Relaxed point defects in AlGa2N3 (P-4m2)

Each is one defect in a periodic cell, named by the atoms that it adds and removes. Nearby atoms may have rearranged, and its site needn't be the most stable one. Unless it was free, the lattice is the bulk crystal's, which may come from another functional.

One Al vacancy (Al31Ga64N96, charge -2, atomic moments summing to 0.7 μB), relaxed in r2SCAN:
191
Lattice="6.3042 6.3042 0 -6.3042 6.3042 0 0 0 26.7004" pbc="T T T"
Al -3.152 4.728 1.061
Al 0 4.734 1.052
Al 3.152 4.729 1.061
Al -3.144 7.881 1.066
Al -0.001 7.881 1.062
Al 3.144 7.881 1.067
Al 0 11.028 1.052
N -1.579 4.744 2.136
N 1.578 4.745 2.136
N -1.548 7.881 2.139
N 1.547 7.881 2.139
N -1.579 11.017 2.136
N 1.578 11.017 2.136
N -4.53 7.881 2.238
N 4.528 7.881 2.24
Al 1.571 3.139 3.149
Al -4.733 6.318 3.15
Al -1.574 3.138 3.15
Al -1.583 6.308 3.185
Al 1.581 6.308 3.186
Al 4.731 6.319 3.15
Al -1.583 9.454 3.186
Al 1.582 9.453 3.186
N -0.001 3.158 4.241
N -0.001 12.603 4.241
N -3.159 3.166 4.27
N 3.158 3.165 4.268
N -3.146 6.292 4.269
N -0.001 6.305 4.257
N 3.145 6.291 4.27
N -0.001 9.456 4.257
Ga -0.001 1.576 5.352
Ga -3.153 4.729 5.387
Ga -0.001 4.722 5.371
Ga 3.151 4.728 5.387
Ga -3.158 7.88 5.365
Ga -0.001 7.88 5.379
Ga 3.157 7.88 5.365
Ga -0.001 11.038 5.371
N -1.571 1.576 6.534
N 1.57 1.576 6.533
N -1.571 4.726 6.546
N 1.57 4.726 6.547
N -1.578 7.88 6.54
N 1.577 7.88 6.54
N -1.571 11.034 6.546
N 1.57 11.035 6.547
Ga -1.574 3.148 7.652
Ga 1.572 3.148 7.652
Ga -4.732 6.308 7.652
Ga -1.576 6.304 7.653
Ga 1.575 6.304 7.653
Ga 4.731 6.308 7.651
Ga -1.576 9.456 7.653
Ga 1.574 9.456 7.653
N -0.001 0.002 8.814
N -0.001 3.15 8.814
N -3.152 3.151 8.809
N 3.15 3.151 8.809
N -3.154 6.305 8.809
N -0.001 6.305 8.813
N 3.152 6.305 8.809
N -0.001 9.455 8.813
Ga -0.001 1.576 9.934
Ga -3.152 4.728 9.928
Ga 0 4.727 9.929
Ga 3.152 4.728 9.928
Ga -3.153 7.88 9.929
Ga -0.001 7.88 9.932
Ga 3.152 7.88 9.929
Ga 0 11.033 9.929
N 1.577 1.576 11.082
N -4.728 4.728 11.08
N -1.577 4.728 11.08
N 1.576 4.728 11.08
N 4.727 4.728 11.08
N -1.577 7.88 11.082
N 1.576 7.88 11.082
N 4.727 7.88 11.082
Ga -1.577 3.152 12.209
Ga 1.576 3.152 12.209
Ga -4.728 6.304 12.209
Ga -1.576 6.304 12.208
Ga 1.576 6.304 12.208
Ga 4.728 6.304 12.209
Ga -1.576 9.456 12.208
Ga 1.576 9.456 12.208
N 0 0 13.352
N -3.152 3.152 13.352
N 0 3.152 13.352
N 3.152 3.152 13.352
N -3.152 6.304 13.352
N 0 6.304 13.352
N 3.152 6.304 13.352
N 0 9.457 13.352
Ga 0 1.576 14.488
Ga -3.152 4.728 14.488
Ga 0 4.728 14.488
Ga 3.152 4.728 14.488
Ga -3.152 7.88 14.488
Ga 0 7.88 14.488
Ga 3.152 7.88 14.488
Ga 0 11.032 14.488
N -1.576 1.576 15.623
N 1.576 1.576 15.623
N -4.728 4.728 15.623
N -1.576 4.728 15.623
N 1.576 4.728 15.623
N 4.728 4.728 15.623
N -1.576 7.88 15.624
N 1.576 7.88 15.624
Ga -1.577 3.152 16.767
Ga 1.576 3.152 16.767
Ga -4.728 6.304 16.767
Ga -1.577 6.304 16.767
Ga 1.576 6.304 16.768
Ga 4.728 6.304 16.767
Ga -1.576 9.456 16.767
Ga 1.576 9.456 16.767
N 0 -0.001 17.893
N -3.152 3.152 17.895
N 0 3.152 17.893
N 3.152 3.152 17.895
N -3.152 6.304 17.895
N 0 6.304 17.894
N 3.152 6.304 17.895
N 0 9.456 17.893
Ga 0 1.576 19.042
Ga -3.152 4.728 19.047
Ga 0 4.728 19.045
Ga 3.152 4.728 19.047
Ga -3.153 7.88 19.046
Ga 0 7.88 19.044
Ga 3.153 7.88 19.046
Ga 0 11.032 19.045
N -1.574 1.576 20.162
N 1.574 1.576 20.162
N -4.729 4.729 20.165
N -1.575 4.727 20.165
N 1.575 4.727 20.165
N 4.729 4.729 20.165
N -1.576 7.88 20.162
N 1.575 7.88 20.162
Ga -1.572 3.15 21.326
Ga 1.572 3.15 21.326
Ga -4.732 6.306 21.326
Ga -1.576 6.305 21.324
Ga 1.576 6.305 21.324
Ga 4.732 6.306 21.326
Ga -1.576 9.456 21.324
Ga 1.576 9.456 21.324
N -3.154 6.309 22.442
N 0 6.304 22.448
N 3.154 6.309 22.442
N -3.154 9.452 22.442
N 0 9.457 22.448
N 3.154 9.452 22.442
N 0 0.005 22.454
N 0 3.148 22.454
Al 0 1.576 23.546
Al -3.152 4.728 23.514
Al 0 4.723 23.534
Al 3.152 4.728 23.514
Al -3.157 7.88 23.527
Al 0 7.88 23.52
Al 3.157 7.88 23.528
Al 0 11.038 23.534
N -4.715 4.719 24.541
N -1.589 4.738 24.541
N 1.589 4.738 24.541
N 4.715 4.719 24.541
N -4.722 7.881 24.569
N -1.575 7.88 24.555
N 1.576 7.881 24.555
N 4.722 7.881 24.569
Al -1.572 6.298 25.638
Al 1.572 6.298 25.638
Al -1.572 9.463 25.638
Al 1.572 9.463 25.638
Al -1.558 3.147 25.674
Al 1.558 3.147 25.674
Al -4.746 6.31 25.674
Al 4.746 6.31 25.675
N 0.001 3.341 26.59
N 0.001 12.422 26.591
N -3.137 6.301 26.69
N 0 6.333 26.691
N 3.137 6.302 26.69
N 0 9.428 26.69
N -3.137 9.46 26.69
N 3.137 9.459 26.69

One interstitial N atom (Al32Ga64N97, charge +1, atomic moments summing to 1.5 μB), loosely relaxed in r2SCAN:
193
Lattice="6.3042 6.3042 0 -6.3042 6.3042 0 0 0 26.7004" pbc="T T T"
Al 0.006 1.597 1.005
Al -3.106 4.704 0.977
Al 0.006 4.732 1.02
Al 3.121 4.708 0.984
Al -3.106 7.912 0.977
Al 0.006 7.884 1.02
Al 3.12 7.908 0.984
Al 0.006 11.02 1.006
N -1.61 1.621 2.047
N -4.677 4.688 2.037
N -4.677 7.928 2.037
N -1.61 10.995 2.048
N -1.564 4.729 2.105
N 1.573 4.729 2.106
N -1.564 7.887 2.105
N 1.573 7.887 2.106
Al -4.514 6.308 2.943
Al 4.557 6.308 2.96
Al -1.584 3.155 3.166
Al 1.587 3.152 3.165
Al -1.553 6.308 3.162
Al 1.569 6.308 3.162
Al -1.584 9.461 3.166
Al 1.587 9.464 3.166
N -6.261 6.308 3.618
N -0.001 3.138 4.241
N -3.152 3.157 4.231
N 3.152 3.154 4.231
N -3.15 6.308 4.216
N 0.005 6.307 4.229
N 3.166 6.307 4.219
N -0.001 9.479 4.241
N 6.185 6.308 4.888
Ga -3.154 4.725 5.388
Ga 3.153 4.723 5.391
Ga -0.003 4.75 5.396
Ga -3.154 7.889 5.388
Ga -0.003 7.865 5.396
Ga 3.152 7.891 5.391
Ga -0.021 1.807 5.632
Ga -0.021 10.809 5.632
N -1.582 4.738 6.53
N 1.575 4.737 6.528
N -1.582 7.877 6.53
N 1.575 7.878 6.528
N -4.689 4.703 6.587
N 4.665 4.689 6.615
N -4.689 7.914 6.587
N 4.664 7.927 6.615
Ga -1.612 3.202 7.738
Ga 1.595 3.193 7.725
Ga -4.719 6.308 7.706
Ga -1.578 6.307 7.687
Ga 1.569 6.307 7.686
Ga 4.705 6.308 7.716
Ga -1.611 9.413 7.738
Ga 1.595 9.423 7.725
N -0.004 0.004 8.81
N -0.004 3.167 8.819
N -3.147 6.307 8.825
N -0.004 6.307 8.815
N 3.132 6.308 8.831
N -0.004 9.449 8.819
N 3.14 3.151 8.863
N 3.14 9.465 8.862
Ga -0.006 1.582 9.962
Ga -3.162 4.742 9.987
Ga -0.006 4.738 9.972
Ga 3.146 4.737 9.985
Ga -3.162 7.873 9.987
Ga -0.005 7.877 9.972
Ga 3.146 7.878 9.985
Ga -0.007 11.033 9.962
N -1.577 1.578 11.092
N 1.562 1.576 11.095
N -1.58 4.736 11.096
N 1.566 4.735 11.098
N 4.727 4.735 11.092
N -1.58 7.881 11.096
N 1.566 7.882 11.097
N 1.561 11.041 11.095
Ga -1.581 3.157 12.233
Ga 1.567 3.156 12.234
Ga -4.741 6.309 12.24
Ga -1.581 6.309 12.241
Ga 1.568 6.309 12.241
Ga 4.727 6.309 12.237
Ga -1.581 9.461 12.233
Ga 1.567 9.462 12.234
N -0.007 3.156 13.359
N 3.146 3.156 13.355
N -3.16 6.308 13.358
N -0.006 6.309 13.364
N 3.149 6.308 13.358
N 6.297 6.308 13.366
N -0.007 9.461 13.359
N 3.146 9.46 13.355
Ga -0.004 1.582 14.499
Ga -3.156 4.731 14.496
Ga -0.004 4.731 14.498
Ga 3.149 4.732 14.495
Ga -3.156 7.885 14.496
Ga -0.004 7.885 14.499
Ga 3.149 7.885 14.496
Ga -0.004 11.035 14.499
N -1.58 1.581 15.624
N 1.573 1.581 15.624
N -4.731 4.732 15.624
N -1.58 4.733 15.623
N 1.574 4.733 15.623
N 4.724 4.732 15.624
N -1.58 7.885 15.623
N 1.574 7.885 15.623
Ga -1.577 3.157 16.758
Ga 1.576 3.157 16.758
Ga -4.729 6.309 16.758
Ga -1.577 6.309 16.758
Ga 1.576 6.309 16.758
Ga 4.727 6.309 16.758
Ga -1.577 9.46 16.758
Ga 1.576 9.461 16.758
N 0 0.004 17.888
N -3.152 3.156 17.888
N 0 3.157 17.887
N 3.152 3.156 17.888
N -3.152 6.308 17.887
N 0 6.308 17.887
N 3.152 6.308 17.888
N 0 9.46 17.887
Ga 0.002 1.581 19.019
Ga -3.149 4.732 19.018
Ga 0.002 4.732 19.019
Ga 3.154 4.732 19.018
Ga -3.149 7.885 19.018
Ga 0.002 7.884 19.019
Ga 3.155 7.885 19.019
Ga 0.002 11.036 19.019
N -1.573 1.581 20.152
N 1.58 1.581 20.151
N -4.724 4.732 20.152
N -1.573 4.732 20.152
N 1.579 4.731 20.152
N 4.731 4.731 20.152
N -1.573 7.885 20.152
N 1.58 7.885 20.152
Ga -1.571 3.156 21.284
Ga 1.582 3.156 21.283
Ga -4.722 6.309 21.279
Ga -1.572 6.308 21.281
Ga 1.583 6.308 21.28
Ga 4.733 6.308 21.28
Ga -1.571 9.461 21.284
Ga 1.582 9.461 21.283
N -3.147 3.157 22.436
N 0.006 3.154 22.434
N -6.298 6.308 22.426
N -3.147 6.308 22.431
N 0.006 6.308 22.427
N 3.158 6.308 22.431
N -3.147 9.46 22.436
N 0.006 9.463 22.434
Al 0.006 1.575 23.467
Al -3.147 4.734 23.472
Al 0.006 4.734 23.465
Al 3.159 4.734 23.471
Al -3.147 7.882 23.471
Al 0.006 7.882 23.465
Al 3.159 7.882 23.471
Al 0.006 11.042 23.467
N -1.566 1.573 24.538
N -4.725 4.738 24.539
N -1.567 4.734 24.534
N 1.58 4.735 24.534
N 4.738 4.74 24.538
N -4.725 7.878 24.539
N -1.567 7.883 24.534
N 1.58 7.882 24.534
Al -1.563 3.153 25.573
Al 1.576 3.155 25.574
Al -4.721 6.308 25.596
Al -1.561 6.308 25.583
Al 1.573 6.308 25.585
Al 4.731 6.308 25.597
Al -1.563 9.463 25.573
Al 1.575 9.461 25.574
N -3.145 3.153 26.624
N 3.16 3.159 26.624
N 0.006 3.165 26.656
N -6.299 6.308 26.682
N -3.133 6.308 26.664
N 0.006 6.308 26.67
N 3.145 6.308 26.667
N 0.006 9.452 26.656

One interstitial N atom (Al32Ga64N97, charge -1), relaxed in r2SCAN:
193
Lattice="6.3042 6.3042 0 -6.3042 6.3042 0 0 0 26.7004" pbc="T T T"
N -3.142 3.15 0.003
N -0.006 3.222 0.018
N 3.157 3.158 0.003
N -3.081 6.29 0.008
N 0.004 6.309 0.003
N 0.024 9.391 0
N -5.805 6.555 0.533
Al 0.042 11.047 1.024
Al -3.126 4.727 1.077
Al 3.175 4.741 1.057
Al 0.015 4.776 1.088
Al -3.145 7.881 1.075
Al 0.017 7.872 1.076
Al 3.16 7.893 1.067
Al 0.053 1.797 1.243
N -1.552 11.053 2.124
N -1.592 1.643 2.177
N -4.671 4.679 2.167
N -1.55 4.75 2.166
N 1.602 4.761 2.155
N -1.553 7.896 2.152
N 1.595 7.88 2.155
N 1.671 1.687 2.261
Al -4.716 6.317 3.15
Al -1.578 3.199 3.242
Al -1.56 6.329 3.209
Al 1.603 6.326 3.212
Al 4.76 6.327 3.17
Al -1.546 9.484 3.19
Al 1.607 9.45 3.214
Al 1.639 3.226 3.264
N -6.283 6.323 4.241
N -3.137 3.167 4.298
N 0.023 3.188 4.277
N -3.137 6.317 4.261
N 0.022 6.325 4.27
N 3.185 6.326 4.262
N -3.093 9.504 4.299
N 0.024 9.471 4.265
Ga 0.023 1.59 5.385
Ga -3.14 4.753 5.407
Ga 0.019 4.758 5.416
Ga 3.193 4.767 5.419
Ga -3.132 7.898 5.389
Ga 0.018 7.901 5.404
Ga 3.177 7.892 5.411
Ga 0.023 11.056 5.386
N -4.709 7.896 6.541
N -1.548 1.589 6.55
N -4.715 4.748 6.55
N -1.559 4.748 6.556
N 1.602 4.75 6.554
N -1.559 7.895 6.551
N 1.595 7.894 6.554
N -1.54 11.058 6.559
Ga -1.558 3.167 7.671
Ga 1.594 3.166 7.668
Ga -4.712 6.323 7.671
Ga -1.56 6.322 7.678
Ga 1.593 6.322 7.681
Ga 4.754 6.325 7.682
Ga -1.557 9.473 7.671
Ga 1.592 9.474 7.671
N -3.136 3.166 8.816
N 0.018 3.166 8.816
N -6.282 6.32 8.823
N -3.138 6.319 8.818
N 0.016 6.318 8.822
N 3.172 6.319 8.82
N -3.135 9.47 8.814
N 0.017 9.469 8.818
Ga 0.016 1.591 9.948
Ga -3.138 4.741 9.945
Ga 0.014 4.74 9.946
Ga 3.167 4.74 9.945
Ga -3.138 7.894 9.945
Ga 0.014 7.894 9.947
Ga 3.167 7.895 9.947
Ga 0.015 11.045 9.946
N -1.562 1.586 11.086
N -4.714 4.737 11.086
N -1.563 4.737 11.085
N 1.589 4.737 11.085
N -4.714 7.891 11.087
N -1.564 7.89 11.086
N 1.589 7.89 11.086
N -1.563 11.041 11.086
Ga -1.569 3.161 12.218
Ga 1.584 3.161 12.219
Ga -4.721 6.313 12.217
Ga -1.569 6.313 12.217
Ga 1.583 6.312 12.217
Ga 4.735 6.313 12.217
Ga -1.569 9.465 12.218
Ga 1.584 9.465 12.218
N -3.146 3.156 13.353
N 0.007 3.156 13.354
N -6.298 6.308 13.353
N -3.146 6.308 13.353
N 0.006 6.308 13.353
N 3.158 6.308 13.352
N -3.146 9.461 13.353
N 0.007 9.46 13.353
Ga 0.002 1.579 14.489
Ga -3.15 4.731 14.488
Ga 0.003 4.731 14.489
Ga 3.154 4.731 14.488
Ga -3.15 7.884 14.488
Ga 0.003 7.884 14.489
Ga 3.154 7.884 14.488
Ga 0.002 11.035 14.489
N -1.576 1.576 15.62
N -4.726 4.728 15.619
N -1.575 4.728 15.619
N 1.578 4.729 15.62
N 4.728 4.728 15.618
N -4.726 7.88 15.62
N -1.575 7.882 15.62
N 1.578 7.881 15.621
Ga -1.58 3.152 16.759
Ga 1.575 3.152 16.76
Ga -4.731 6.303 16.759
Ga -1.58 6.304 16.757
Ga 1.575 6.304 16.76
Ga 4.724 6.302 16.758
Ga -1.58 9.457 16.759
Ga 1.574 9.457 16.761
N -0.004 3.146 17.884
N 3.149 3.148 17.889
N -3.155 6.3 17.886
N -0.004 6.302 17.882
N 3.149 6.299 17.889
N -0.005 9.456 17.885
N 3.149 9.453 17.889
N -0.006 12.601 17.882
Ga -0.008 1.564 19.023
Ga -3.159 4.725 19.033
Ga -0.007 4.725 19.023
Ga 3.148 4.722 19.035
Ga -3.157 7.874 19.032
Ga -0.007 7.878 19.025
Ga 3.148 7.875 19.033
Ga -0.008 11.03 19.033
N -4.742 7.856 20.145
N 1.566 7.877 20.148
N -1.579 4.722 20.151
N 1.564 4.715 20.15
N -1.579 7.874 20.153
N 4.726 7.865 20.154
N -1.582 11.025 20.163
N 1.567 11.032 20.154
Ga -1.578 3.14 21.294
Ga 1.548 3.123 21.284
Ga -4.738 6.293 21.319
Ga -1.585 6.299 21.301
Ga 1.557 6.299 21.288
Ga 4.724 6.293 21.318
Ga -1.583 9.446 21.315
Ga 1.561 9.457 21.299
N -0.011 3.132 22.442
N -3.154 6.291 22.441
N -0.009 6.292 22.435
N 3.126 6.293 22.428
N -3.191 9.407 22.406
N -0.003 9.45 22.443
N 3.148 9.451 22.408
N -0.008 12.599 22.461
Al 3.087 4.675 23.439
Al -0.014 1.555 23.533
Al -3.137 4.707 23.492
Al -0.011 4.713 23.495
Al -3.17 7.86 23.517
Al -0.015 7.874 23.497
Al 3.115 7.892 23.466
Al -0.004 11.03 23.552
N 4.625 4.64 24.442
N -4.67 4.678 24.535
N 1.563 7.862 24.542
N 4.673 7.903 24.533
N 1.562 1.562 24.582
N -1.566 4.719 24.551
N 1.554 4.711 24.552
N -1.581 7.866 24.555
Al 4.52 6.256 25.462
Al -1.58 3.154 25.639
Al -1.56 6.295 25.632
Al 1.538 6.297 25.619
Al 1.585 9.439 25.628
Al -1.567 9.46 25.631
Al 1.572 3.137 25.65
Al -4.737 6.27 25.684
N -0.238 12.099 26.168
N 3.094 6.318 26.688

One interstitial N atom (Al32Ga64N97, charge -3), loosely relaxed in r2SCAN:
193
Lattice="6.3042 6.3042 0 -6.3042 6.3042 0 0 0 26.7004" pbc="T T T"
Al -3.113 4.692 1.049
Al 3.11 4.692 1.049
Al -3.112 7.916 1.049
Al 3.11 7.917 1.049
Al -0.001 1.489 1.144
Al -0.001 4.717 1.058
Al -0.001 7.891 1.058
Al -0.001 11.119 1.144
N -0.001 0 2.092
N -1.75 1.75 2.128
N 1.747 1.75 2.128
N 4.555 4.554 2.128
N -1.546 4.759 2.127
N 1.543 4.759 2.127
N -1.546 7.849 2.127
N 1.543 7.85 2.127
N 1.747 10.858 2.128
Al -4.837 6.304 3.088
Al 4.835 6.304 3.088
Al -1.614 3.195 3.204
Al 1.612 3.195 3.204
Al -1.589 6.304 3.19
Al 1.586 6.304 3.19
Al -1.614 9.413 3.204
Al 1.612 9.413 3.204
N 3.171 6.304 4.25
N -3.153 3.153 4.331
N -0.001 3.162 4.273
N 3.151 3.152 4.331
N -3.173 6.304 4.25
N -0.001 6.304 4.271
N -0.001 9.446 4.273
N -0.001 0 4.493
Ga -0.001 1.594 5.443
Ga -3.174 4.747 5.395
Ga -0.001 4.731 5.398
Ga 3.173 4.747 5.395
Ga -3.174 7.862 5.395
Ga -0.001 7.878 5.398
Ga 3.173 7.862 5.395
Ga -0.001 11.014 5.444
N -1.592 1.594 6.602
N 1.59 1.594 6.602
N -1.578 4.737 6.566
N 1.577 4.736 6.566
N 4.712 4.711 6.603
N -1.578 7.872 6.566
N 1.577 7.872 6.566
N 1.59 11.015 6.603
Ga -1.587 3.167 7.682
Ga 1.586 3.166 7.682
Ga -4.732 6.304 7.673
Ga -1.576 6.304 7.675
Ga 1.575 6.304 7.675
Ga 4.73 6.304 7.673
Ga -1.587 9.442 7.683
Ga 1.586 9.442 7.683
N -0.001 0 8.841
N 0 3.16 8.839
N -3.151 6.304 8.842
N -0.001 6.304 8.84
N 3.15 6.304 8.842
N 0 9.449 8.839
N -3.152 3.152 8.855
N 3.152 3.152 8.855
Ga 0 1.579 9.943
Ga 0 11.03 9.944
Ga -3.155 4.731 9.953
Ga 0 4.731 9.951
Ga 3.154 4.731 9.953
Ga -3.155 7.878 9.952
Ga 0 7.878 9.951
Ga 3.154 7.878 9.952
N -1.573 1.576 11.104
N 1.573 1.576 11.104
N -1.577 4.729 11.105
N 1.576 4.729 11.105
N -1.577 7.879 11.105
N 1.576 7.879 11.105
N -1.573 11.033 11.104
N 1.573 11.033 11.104
Ga -1.576 3.152 12.219
Ga 1.575 3.152 12.219
Ga -4.731 6.304 12.22
Ga -1.576 6.304 12.222
Ga 1.576 6.304 12.222
Ga 4.73 6.304 12.22
Ga -1.576 9.456 12.219
Ga 1.575 9.456 12.219
N -0.001 0 13.367
N -3.152 3.152 13.364
N -0.001 3.152 13.365
N 3.152 3.152 13.364
N -3.154 6.304 13.365
N 0 6.304 13.366
N 3.153 6.304 13.365
N -0.001 9.456 13.365
Ga -0.001 1.577 14.491
Ga -3.153 4.728 14.49
Ga -0.001 4.728 14.491
Ga 3.152 4.728 14.49
Ga -3.153 7.88 14.49
Ga -0.001 7.88 14.491
Ga 3.152 7.88 14.49
Ga -0.001 11.032 14.491
N -1.577 1.576 15.626
N 1.576 1.576 15.626
N -4.728 4.728 15.626
N -1.577 4.728 15.626
N 1.576 4.728 15.626
N 4.727 4.728 15.626
N -1.577 7.881 15.626
N 1.576 7.881 15.626
Ga -1.577 3.152 16.761
Ga 1.576 3.152 16.761
Ga -4.728 6.304 16.76
Ga -1.577 6.304 16.76
Ga 1.576 6.304 16.76
Ga 4.727 6.304 16.76
Ga -1.577 9.457 16.761
Ga 1.576 9.457 16.761
N -0.001 0 17.884
N -3.153 3.152 17.888
N -0.001 3.151 17.887
N 3.151 3.152 17.888
N -3.152 6.304 17.887
N -0.001 6.304 17.885
N 3.151 6.304 17.887
N -0.001 9.458 17.887
Ga -0.001 1.573 19.03
Ga -3.153 4.728 19.032
Ga -0.001 4.728 19.028
Ga 3.152 4.728 19.032
Ga -3.153 7.88 19.032
Ga -0.001 7.881 19.028
Ga 3.152 7.88 19.032
Ga -0.001 11.035 19.03
N -4.73 4.732 20.147
N -1.575 4.727 20.146
N 1.574 4.727 20.146
N 4.728 4.732 20.148
N -4.73 7.877 20.148
N -1.575 7.881 20.146
N 1.574 7.881 20.146
N 4.728 7.877 20.148
Ga -1.572 3.148 21.302
Ga 1.571 3.148 21.302
Ga -4.728 6.304 21.311
Ga -1.574 6.304 21.299
Ga 1.572 6.304 21.299
Ga 4.726 6.304 21.311
Ga -1.573 9.46 21.302
Ga 1.571 9.46 21.301
N -0.001 0 22.428
N -0.001 3.15 22.426
N -3.153 3.152 22.407
N 3.151 3.152 22.407
N -3.144 6.304 22.423
N -0.001 6.304 22.422
N 3.142 6.304 22.423
N -0.001 9.459 22.426
Al -0.001 1.566 23.516
Al -3.137 4.717 23.49
Al -0.001 4.727 23.499
Al 3.135 4.717 23.491
Al -3.137 7.891 23.49
Al -0.001 7.881 23.499
Al 3.135 7.891 23.49
Al -0.001 11.042 23.516
N -4.703 4.71 24.496
N -1.568 4.728 24.53
N 1.565 4.728 24.53
N 4.701 4.709 24.496
N -4.703 7.899 24.496
N -1.568 7.88 24.53
N 1.565 7.88 24.53
N 4.701 7.899 24.496
Al -1.567 3.133 25.624
Al 1.564 3.133 25.624
Al -4.707 6.304 25.573
Al -1.573 6.304 25.624
Al 1.57 6.304 25.624
Al 4.704 6.304 25.573
Al -1.567 9.475 25.624
Al 1.564 9.475 25.624
N -0.001 0 26.394
N -3.153 3.152 26.611
N 3.151 3.152 26.611
N -0.001 3.142 26.677
N -3.141 6.304 26.664
N -0.001 6.304 26.666
N 3.138 6.304 26.664
N -0.001 9.466 26.677

One interstitial N atom (Al32Ga64N97, charge -2, atomic moments summing to 0.7 μB), loosely relaxed in r2SCAN:
193
Lattice="6.3042 6.3042 0 -6.3042 6.3042 0 0 0 26.7004" pbc="T T T"
Al -3.107 4.69 1.047
Al 3.104 4.69 1.046
Al -3.107 7.918 1.047
Al 3.104 7.918 1.046
Al -0.002 4.728 1.062
Al -0.002 7.88 1.062
Al -0.001 1.564 1.18
Al -0.002 11.044 1.18
N -1.749 1.754 2.131
N 1.746 1.754 2.131
N -1.548 4.759 2.128
N 1.545 4.759 2.128
N 6.303 6.304 2.069
N -1.548 7.85 2.128
N 1.545 7.85 2.128
N -1.749 10.854 2.131
N 1.746 10.854 2.131
Al -4.773 6.304 3.054
Al 4.77 6.304 3.054
Al -1.616 3.204 3.211
Al 1.614 3.205 3.211
Al -1.581 6.304 3.19
Al 1.579 6.304 3.19
Al -1.616 9.404 3.211
Al 1.614 9.404 3.211
N -3.171 6.305 4.237
N 3.169 6.305 4.237
N -3.153 3.152 4.33
N -0.001 3.167 4.262
N 3.151 3.152 4.33
N -0.001 6.305 4.269
N -0.001 9.442 4.262
N -0.001 0 4.371
Ga -0.001 1.581 5.397
Ga -3.173 4.749 5.392
Ga -0.001 4.732 5.398
Ga 3.172 4.749 5.392
Ga -3.173 7.86 5.392
Ga -0.001 7.877 5.398
Ga 3.172 7.86 5.392
Ga -0.001 11.028 5.398
N -1.577 1.581 6.574
N 1.575 1.581 6.574
N -1.581 4.735 6.558
N 1.579 4.735 6.558
N -1.581 7.874 6.558
N 1.579 7.874 6.558
N -1.577 11.028 6.574
N 1.576 11.028 6.574
Ga -1.581 3.157 7.668
Ga 1.581 3.157 7.668
Ga -4.734 6.305 7.669
Ga -1.576 6.305 7.671
Ga 1.576 6.305 7.671
Ga 4.734 6.305 7.669
Ga -1.582 9.452 7.668
Ga 1.581 9.452 7.668
N 0 0 8.834
N -3.152 3.152 8.834
N 0 3.157 8.827
N 3.152 3.152 8.834
N -3.153 6.304 8.831
N 0 6.305 8.832
N 3.152 6.305 8.83
N 0 9.452 8.827
Ga 0 1.579 9.94
Ga -3.154 4.729 9.944
Ga 0 4.728 9.944
Ga 3.153 4.729 9.944
Ga -3.154 7.88 9.944
Ga 0 7.881 9.944
Ga 3.153 7.88 9.944
Ga 0 11.03 9.941
N -1.575 1.576 11.096
N 1.574 1.576 11.096
N -1.577 4.728 11.097
N 1.576 4.728 11.097
N 4.729 4.728 11.096
N -1.577 7.88 11.097
N 1.576 7.88 11.097
N 1.574 11.032 11.096
Ga -1.577 3.152 12.216
Ga 1.576 3.152 12.216
Ga -4.73 6.304 12.216
Ga -1.577 6.304 12.217
Ga 1.576 6.304 12.216
Ga 4.729 6.304 12.216
Ga -1.577 9.456 12.216
Ga 1.576 9.456 12.217
N -0.001 0 13.361
N -3.153 3.152 13.361
N -0.001 3.152 13.361
N 3.151 3.152 13.361
N -3.153 6.304 13.361
N -0.001 6.304 13.361
N 3.152 6.304 13.361
N -0.001 9.456 13.361
Ga -0.001 1.576 14.49
Ga -3.153 4.728 14.489
Ga -0.001 4.728 14.49
Ga 3.151 4.728 14.489
Ga -3.153 7.88 14.489
Ga -0.001 7.88 14.49
Ga 3.151 7.88 14.489
Ga -0.001 11.032 14.49
N -1.577 1.576 15.626
N 1.575 1.576 15.626
N -4.729 4.728 15.626
N -1.577 4.728 15.626
N 1.575 4.728 15.626
N 4.727 4.728 15.626
N -1.577 7.88 15.626
N 1.575 7.88 15.626
Ga -1.577 3.152 16.762
Ga 1.575 3.152 16.762
Ga -4.729 6.304 16.762
Ga -1.577 6.304 16.762
Ga 1.576 6.304 16.762
Ga 4.727 6.304 16.762
Ga -1.577 9.456 16.762
Ga 1.575 9.457 16.762
N -0.001 0.001 17.889
N -3.153 3.152 17.89
N -0.001 3.152 17.89
N 3.151 3.153 17.89
N -3.153 6.305 17.89
N -0.001 6.305 17.889
N 3.151 6.305 17.89
N -0.001 9.457 17.89
Ga -0.001 1.575 19.034
Ga -3.153 4.728 19.034
Ga -0.001 4.728 19.033
Ga 3.152 4.728 19.035
Ga -3.153 7.881 19.034
Ga -0.001 7.881 19.034
Ga 3.152 7.881 19.034
Ga -0.001 11.034 19.034
N -1.576 1.575 20.154
N 1.575 1.576 20.154
N -4.729 4.73 20.154
N -1.576 4.728 20.153
N 1.575 4.728 20.153
N 4.728 4.73 20.154
N -1.576 7.881 20.153
N 1.575 7.881 20.153
Ga -1.575 3.151 21.309
Ga 1.574 3.151 21.309
Ga -4.727 6.305 21.312
Ga -1.576 6.305 21.307
Ga 1.575 6.305 21.307
Ga 4.726 6.305 21.312
Ga -1.575 9.458 21.309
Ga 1.574 9.458 21.309
N -0.001 0 22.431
N -3.153 3.152 22.428
N -0.001 3.15 22.434
N 3.151 3.152 22.427
N -3.148 6.304 22.434
N -0.001 6.304 22.43
N 3.146 6.304 22.434
N -0.001 9.458 22.434
Al -0.001 1.568 23.511
Al -3.146 4.723 23.504
Al -0.001 4.728 23.503
Al 3.144 4.723 23.504
Al -3.146 7.885 23.504
Al -0.001 7.881 23.503
Al 3.144 7.885 23.504
Al -0.001 11.04 23.511
N -4.719 4.724 24.522
N -1.57 4.726 24.54
N 1.568 4.726 24.539
N 4.717 4.724 24.522
N -4.719 7.884 24.522
N -1.57 7.881 24.54
N 1.567 7.881 24.539
N 4.717 7.884 24.522
Al -1.564 3.135 25.628
Al 1.562 3.135 25.628
Al -4.716 6.304 25.617
Al -1.574 6.304 25.626
Al 1.571 6.304 25.625
Al 4.714 6.304 25.618
Al -1.564 9.473 25.628
Al 1.562 9.473 25.628
N 6.303 6.304 26.529
N 3.151 3.152 26.615
N 3.151 9.456 26.615
N -0.001 3.151 26.69
N -3.139 6.304 26.678
N -0.002 6.304 26.668
N 3.136 6.304 26.678
N -0.001 9.458 26.69
